Relaxed surfaces of NbGa5Fe2Ni8 (P4/mmm)

Miller indices refer to the conventional cell with roughly a = 5.9 Å, c = 5.6 Å. A slab's termination, or an adsorbate's site, needn't be the most stable one. Unless it was free, the lattice is the bulk crystal's, which may come from another functional.

A (101) slab (12 Fe, 30 Ga, 6 Nb and 48 Ni atoms), relaxed in r2SCAN with the first 32 atoms held:
96
Lattice="5.876 0 0 0 16.2604 0 0 0 24.9866" pbc="T T F"
Ga 0 1.578 11.485
Fe 2.938 1.578 11.485
Ni 1.48 3.593 11.451
Ni 4.396 3.593 11.451
Ga 0 5.643 11.485
Ga 2.938 5.643 11.485
Ni 1.48 7.694 11.52
Ni 4.396 7.694 11.52
Ga 0 9.709 11.485
Fe 2.938 9.709 11.485
Ni 1.48 11.723 11.451
Ni 4.396 11.723 11.451
Ga 0 13.774 11.485
Ga 2.938 13.774 11.485
Ni 1.48 15.824 11.52
Ni 4.396 15.824 11.52
Ni 1.48 1.454 13.496
Ni 4.396 1.454 13.496
Nb 0 3.52 13.516
Ga 2.938 3.52 13.516
Ni 1.48 5.586 13.536
Ni 4.396 5.586 13.536
Fe 0 7.585 13.516
Ga 2.938 7.585 13.516
Ni 1.48 9.584 13.496
Ni 4.396 9.584 13.496
Nb 0 11.65 13.516
Ga 2.938 11.65 13.516
Ni 1.48 13.716 13.536
Ni 4.396 13.716 13.536
Fe 0 15.715 13.516
Ga 2.938 15.715 13.516
Ga 2.938 1.653 7.192
Ga 2.938 9.783 7.192
Ga 0 1.657 7.425
Ga 0 5.672 7.358
Fe 2.938 5.665 7.425
Ga 0 9.787 7.425
Ga 0 13.802 7.358
Fe 2.938 13.796 7.425
Ni 1.536 7.75 7.502
Ni 4.34 7.75 7.502
Ni 1.536 15.88 7.502
Ni 4.34 15.88 7.502
Ni 1.445 3.661 7.58
Ni 4.431 3.661 7.58
Ni 1.445 11.791 7.58
Ni 4.431 11.791 7.58
Ga 2.938 3.618 9.443
Ni 1.511 5.664 9.429
Ni 4.365 5.664 9.429
Nb 0 7.711 9.395
Ga 2.938 11.748 9.443
Ni 1.511 13.794 9.429
Ni 4.365 13.794 9.429
Nb 0 15.841 9.395
Ni 1.461 1.665 9.517
Ni 4.415 1.665 9.517
Fe 0 3.673 9.473
Ga 2.938 7.768 9.485
Ni 1.461 9.795 9.517
Ni 4.415 9.795 9.517
Fe 0 11.803 9.473
Ga 2.938 15.899 9.485
Ga 0 1.417 15.538
Ga 2.938 1.371 15.452
Ga 0 5.465 15.547
Fe 2.938 5.497 15.507
Ga 0 9.548 15.538
Ga 2.938 9.502 15.452
Ga 0 13.595 15.547
Fe 2.938 13.628 15.507
Ni 1.51 3.449 15.608
Ni 4.366 3.449 15.608
Ni 1.412 7.475 15.581
Ni 4.464 7.475 15.581
Ni 1.51 11.579 15.608
Ni 4.366 11.579 15.608
Ni 1.412 15.605 15.581
Ni 4.464 15.605 15.581
Ni 1.564 1.411 17.41
Ni 4.312 1.411 17.41
Ni 1.495 5.443 17.424
Ni 4.381 5.443 17.424
Ni 1.564 9.541 17.41
Ni 4.312 9.541 17.41
Ni 1.495 13.573 17.424
Ni 4.381 13.573 17.424
Fe 0 3.418 17.582
Fe 0 11.548 17.582
Nb 0 7.516 17.674
Ga 2.938 7.467 17.673
Nb 0 15.646 17.674
Ga 2.938 15.597 17.673
Ga 2.938 3.457 17.764
Ga 2.938 11.587 17.764

A (110) slab (12 Fe, 30 Ga, 6 Nb and 48 Ni atoms), relaxed in r2SCAN with the first 32 atoms held:
96
Lattice="8.3099 0 0 0 11.238 0 0 0 25.1825" pbc="T T F"
Ga 0 0 11.545
Nb 4.155 0 11.545
Ni 2.062 1.442 11.545
Ni 6.248 1.442 11.545
Ga 0 2.809 11.545
Ga 4.155 2.809 11.545
Ni 2.062 4.177 11.545
Ni 6.248 4.177 11.545
Ga 0 5.619 11.545
Nb 4.155 5.619 11.545
Ni 2.062 7.061 11.545
Ni 6.248 7.061 11.545
Ga 0 8.428 11.545
Ga 4.155 8.428 11.545
Ni 2.062 9.796 11.545
Ni 6.248 9.796 11.545
Ga 2.077 0 13.622
Ga 6.232 0 13.622
Ni 0 1.442 13.607
Ni 4.155 1.442 13.638
Fe 2.077 2.809 13.622
Fe 6.232 2.809 13.622
Ni 0 4.177 13.607
Ni 4.155 4.177 13.638
Ga 2.077 5.619 13.622
Ga 6.232 5.619 13.622
Ni 0 7.061 13.607
Ni 4.155 7.061 13.638
Fe 2.077 8.428 13.622
Fe 6.232 8.428 13.622
Ni 0 9.796 13.607
Ni 4.155 9.796 13.638
Ga 4.155 0 7.225
Ga 4.155 5.619 7.225
Nb 0 0 7.308
Ga 0 2.809 7.297
Ga 4.155 2.809 7.336
Nb 0 5.619 7.308
Ga 0 8.428 7.297
Ga 4.155 8.428 7.336
Ni 2.109 1.41 7.536
Ni 6.201 1.41 7.536
Ni 2.109 4.209 7.536
Ni 6.201 4.209 7.536
Ni 2.109 7.029 7.536
Ni 6.201 7.029 7.536
Ni 2.109 9.828 7.536
Ni 6.201 9.828 7.536
Ni 0 1.415 9.399
Ni 0 4.204 9.399
Ni 0 7.034 9.399
Ni 0 9.823 9.399
Ga 2.089 0 9.502
Ga 6.221 0 9.502
Ni 4.155 1.462 9.47
Fe 2.063 2.809 9.497
Fe 6.247 2.809 9.497
Ni 4.155 4.157 9.47
Ga 2.089 5.619 9.502
Ga 6.221 5.619 9.502
Ni 4.155 7.081 9.47
Fe 2.063 8.428 9.497
Fe 6.247 8.428 9.497
Ni 4.155 9.776 9.47
Ga 4.155 0 15.626
Ga 4.155 5.619 15.626
Ni 2.097 1.447 15.707
Ni 6.213 1.447 15.707
Ga 0 2.809 15.673
Ga 4.155 2.809 15.688
Ni 2.097 4.172 15.707
Ni 6.213 4.172 15.707
Ni 2.097 7.066 15.707
Ni 6.213 7.066 15.707
Ga 0 8.428 15.673
Ga 4.155 8.428 15.688
Ni 2.097 9.791 15.707
Ni 6.213 9.791 15.707
Nb 0 0 15.763
Nb 0 5.619 15.763
Ni 4.155 1.368 17.599
Ni 4.155 4.251 17.599
Ni 4.155 6.987 17.599
Ni 4.155 9.87 17.599
Ni 0 1.457 17.709
Ni 0 4.162 17.709
Ni 0 7.076 17.709
Ni 0 9.781 17.709
Fe 2.12 2.809 17.756
Fe 6.19 2.809 17.756
Fe 2.12 8.428 17.756
Fe 6.19 8.428 17.756
Ga 2.084 0 17.877
Ga 6.226 0 17.877
Ga 2.084 5.619 17.877
Ga 6.226 5.619 17.877

A (221) slab (12 Fe, 30 Ga, 6 Nb and 48 Ni atoms, net moment 0.5 μB), relaxed in r2SCAN with the first 40 atoms held:
96
Lattice="8.3099 0 0 4.155 11.9815 0 0 0 26.9598" pbc="T T F"
Fe 2.077 1.915 11.287
Fe 6.232 1.915 11.287
Ga 4.155 7.905 11.287
Ga 8.31 7.905 11.287
Ni 4.155 3.203 11.747
Ni 8.31 3.192 11.776
Ni 6.217 9.188 11.761
Ni 10.403 9.188 11.761
Ga 2.077 4.55 12.261
Ga 6.232 4.55 12.261
Ga 4.155 10.541 12.261
Nb 8.31 10.541 12.261
Ni 4.155 5.908 12.747
Ni 8.31 5.897 12.776
Ni 6.217 11.893 12.761
Ni 10.403 11.893 12.761
Ga 4.155 1.194 13.236
Ga 8.31 1.194 13.236
Fe 6.232 7.185 13.236
Fe 10.387 7.185 13.236
Ni 2.062 2.477 13.71
Ni 6.248 2.477 13.71
Ni 4.155 8.473 13.696
Ni 8.31 8.462 13.724
Nb 4.155 3.829 14.21
Ga 8.31 3.829 14.21
Ga 6.232 9.82 14.21
Ga 10.387 9.82 14.21
Ni 2.062 5.182 14.71
Ni 6.248 5.182 14.71
Ni 4.155 11.178 14.696
Ni 8.31 11.168 14.724
Fe 2.077 0.474 15.184
Fe 6.232 0.474 15.184
Ga 4.155 6.465 15.184
Ga 8.31 6.465 15.184
Ni 8.31 1.762 15.644
Ni 4.155 1.751 15.673
Ni 6.248 7.747 15.658
Ni 10.372 7.747 15.658
Ga 8.31 9.378 7.499
Ga 4.155 9.306 7.569
Ni 8.31 4.856 8.07
Ni 6.297 10.662 8.08
Ni 10.323 10.662 8.08
Ga 4.155 0.096 8.184
Nb 4.155 11.947 8.278
Ga 6.22 6.055 8.41
Ga 10.4 6.055 8.41
Ni 4.155 7.307 8.948
Ni 8.31 7.398 8.885
Ni 2.108 1.233 8.974
Ni 6.202 1.233 8.974
Ga 8.31 2.621 9.15
Ga 4.155 2.611 9.277
Fe 6.218 8.585 9.272
Fe 10.401 8.585 9.272
Ni 2.081 3.861 9.785
Ni 6.229 3.861 9.785
Ni 8.31 9.89 9.864
Ni 4.155 9.977 9.897
Ga 4.155 5.176 10.173
Nb 8.31 5.246 10.291
Ga 6.236 11.252 10.38
Ga 10.384 11.252 10.38
Ni 8.31 0.672 10.729
Ni 4.155 0.636 10.823
Ni 6.176 6.613 10.837
Ni 10.444 6.613 10.837
Ga 8.31 9.09 16.037
Ga 2.056 3.11 16.064
Ga 6.254 3.11 16.064
Nb 4.155 9.069 16.236
Ni 6.32 10.457 16.582
Ni 10.3 10.457 16.582
Ni 4.155 4.508 16.732
Ni 8.31 4.558 16.852
Ga 4.155 11.741 17.01
Fe 2.072 5.804 17.18
Fe 6.238 5.804 17.18
Ga 8.31 11.81 17.334
Ni 8.31 7.144 17.492
Ni 2.072 1.081 17.597
Ni 6.238 1.081 17.597
Ni 4.155 7.042 17.593
Ga 4.155 2.403 18.234
Nb 8.31 2.441 18.179
Ga 6.247 8.313 18.202
Ga 10.373 8.313 18.202
Ni 2.139 3.669 18.282
Ni 6.171 3.669 18.282
Ni 8.31 9.635 18.304
Ni 4.155 9.654 18.582
Fe 6.232 10.935 18.891
Fe 10.387 10.935 18.891
Ni 8.31 0.16 19.228

A (201) slab (12 Fe, 30 Ga, 6 Nb and 48 Ni atoms, net moment 1.3 μB), relaxed in r2SCAN with the first 40 atoms held:
96
Lattice="5.876 0 0 0 12.6815 0 0 0 29.7427" pbc="T T F"
Ni 1.48 3.016 11.938
Ni 4.396 3.016 11.938
Ni 1.48 9.366 11.919
Ni 4.396 9.366 11.919
Fe 0 1.128 12.597
Ga 2.938 1.128 12.597
Ga 0 7.469 12.597
Fe 2.938 7.469 12.597
Ni 1.48 5.572 13.275
Ni 4.396 5.572 13.275
Ni 1.48 11.922 13.256
Ni 4.396 11.922 13.256
Ga 0 3.618 13.899
Ga 2.938 3.618 13.899
Nb 0 9.959 13.899
Ga 2.938 9.959 13.899
Ni 1.48 1.664 14.523
Ni 4.396 1.664 14.523
Ni 1.48 7.995 14.542
Ni 4.396 7.995 14.542
Fe 0 6.108 15.201
Ga 2.938 6.108 15.201
Ga 0 12.448 15.201
Fe 2.938 12.448 15.201
Ni 1.48 4.22 15.859
Ni 4.396 4.22 15.859
Ni 1.48 10.551 15.878
Ni 4.396 10.551 15.878
Nb 0 2.257 16.503
Ga 2.938 2.257 16.503
Ga 0 8.597 16.503
Ga 2.938 8.597 16.503
Ni 1.48 0.293 17.146
Ni 4.396 0.293 17.146
Ni 1.48 6.644 17.127
Ni 4.396 6.644 17.127
Ga 0 4.746 17.804
Fe 2.938 4.746 17.804
Fe 0 11.087 17.804
Ga 2.938 11.087 17.804
Ga 2.938 3.547 7.463
Ga 0 9.936 7.479
Fe 0 3.876 7.583
Fe 2.938 10.176 7.632
Ni 1.397 1.894 8.225
Ni 4.479 1.894 8.225
Ni 1.533 8.243 8.27
Ni 4.343 8.243 8.27
Ga 2.938 6.278 8.445
Nb 0 12.529 8.473
Ga 0 6.332 8.638
Ga 2.938 12.654 8.581
Ni 1.561 4.413 9.324
Ni 4.315 4.413 9.324
Ni 1.443 10.694 9.422
Ni 4.433 10.694 9.422
Fe 2.938 2.436 10.049
Ga 0 2.485 10.047
Fe 0 8.767 10.053
Ga 2.938 8.802 10.081
Ni 1.413 0.547 10.572
Ni 4.463 0.547 10.572
Ni 1.5 6.897 10.648
Ni 4.376 6.897 10.648
Nb 0 4.981 11.271
Ga 2.938 4.974 11.315
Ga 0 11.325 11.326
Ga 2.938 11.365 11.303
Ni 1.429 9.215 18.44
Ni 4.447 9.215 18.44
Ni 1.53 2.843 18.469
Ni 4.346 2.843 18.469
Ga 2.938 0.843 19.123
Ga 0 0.92 19.065
Ga 2.938 7.256 19.075
Nb 0 7.246 19.161
Ni 1.524 5.291 19.728
Ni 4.352 5.291 19.728
Ni 1.376 11.662 19.752
Ni 4.5 11.662 19.752
Fe 0 3.405 20.333
Fe 2.938 9.768 20.265
Ga 2.938 3.359 20.457
Ga 0 9.701 20.496
Ni 1.424 1.481 20.968
Ni 4.452 1.481 20.968
Ni 1.584 7.855 21.04
Ni 4.292 7.855 21.04
Ga 0 6.04 21.714
Nb 0 12.243 21.797
Ga 2.938 12.402 21.838
Ga 2.938 6.032 21.934
Ni 1.38 4.126 22.08
Ni 4.496 4.126 22.08
Ni 1.653 10.375 22.107
Ni 4.223 10.375 22.107
